Relaxed crystal structures

MgHg2 (Pnma), relaxed in r2SCAN:
{"group": "Pnma", "cell": {"a": 6.185, "b": 4.67, "c": 9.081}, "sites": [["Hg", "4c", 0.121, 0.25, 0.2049], ["Hg", "4c", 0.1524, 0.25, 0.5439], ["Mg", "4c", 0.1522, 0.25, 0.8756]]}

MgBi2 (Cmce), no spin, relaxed in r2SCAN:
{"group": "Cmce", "cell": {"a": 4.402, "b": 9.005, "c": 9.716}, "sites": [["Mg", "4a", 0, 0, 0], ["Bi", "8f", 0, 0.2016, 0.3631]]}

MgCuSb (Pnma), relaxed in r2SCAN:
{"group": "Pnma", "cell": {"a": 7.321, "b": 4.273, "c": 7.488}, "sites": [["Mg", "4c", 0.0218, 0.25, 0.2106], ["Cu", "4c", 0.1012, 0.25, 0.5676], ["Sb", "4c", 0.2412, 0.25, 0.8995]]}

MgTlBi (Pnma), relaxed in r2SCAN:
{"group": "Pnma", "cell": {"a": 9.032, "b": 4.917, "c": 8.18}, "sites": [["Tl", "4c", 0.018, 0.25, 0.1538], ["Mg", "4c", 0.1342, 0.25, 0.5719], ["Bi", "4c", 0.3051, 0.25, 0.8793]]}

MgHgSb (Pnma), no spin, relaxed in r2SCAN:
{"group": "Pnma", "cell": {"a": 8.092, "b": 4.607, "c": 8.273}, "sites": [["Hg", "4c", 0.0334, 0.25, 0.1863], ["Mg", "4c", 0.1247, 0.25, 0.5818], ["Sb", "4c", 0.2588, 0.25, 0.9009]]}

MgHgBi (Pnma), relaxed in r2SCAN:
{"group": "Pnma", "cell": {"a": 8.253, "b": 4.688, "c": 8.41}, "sites": [["Hg", "4c", 0.0457, 0.25, 0.2292], ["Mg", "4c", 0.1092, 0.25, 0.588], ["Bi", "4c", 0.2341, 0.25, 0.9212]]}

MgCoAs (Pnma), relaxed in PBEsol:
{"group": "Pnma", "cell": {"a": 6.394, "b": 3.935, "c": 6.827}, "sites": [["Mg", "4c", 0.003, 0.25, 0.1828], ["Co", "4c", 0.1475, 0.25, 0.5564], ["As", "4c", 0.2879, 0.25, 0.8795]]}

MgNiSb (Pnma), relaxed in r2SCAN:
{"group": "Pnma", "cell": {"a": 7.441, "b": 4.181, "c": 7.006}, "sites": [["Mg", "4c", 0.9953, 0.25, 0.2093], ["Ni", "4c", 0.1027, 0.25, 0.5669], ["Sb", "4c", 0.2606, 0.25, 0.9037]]}
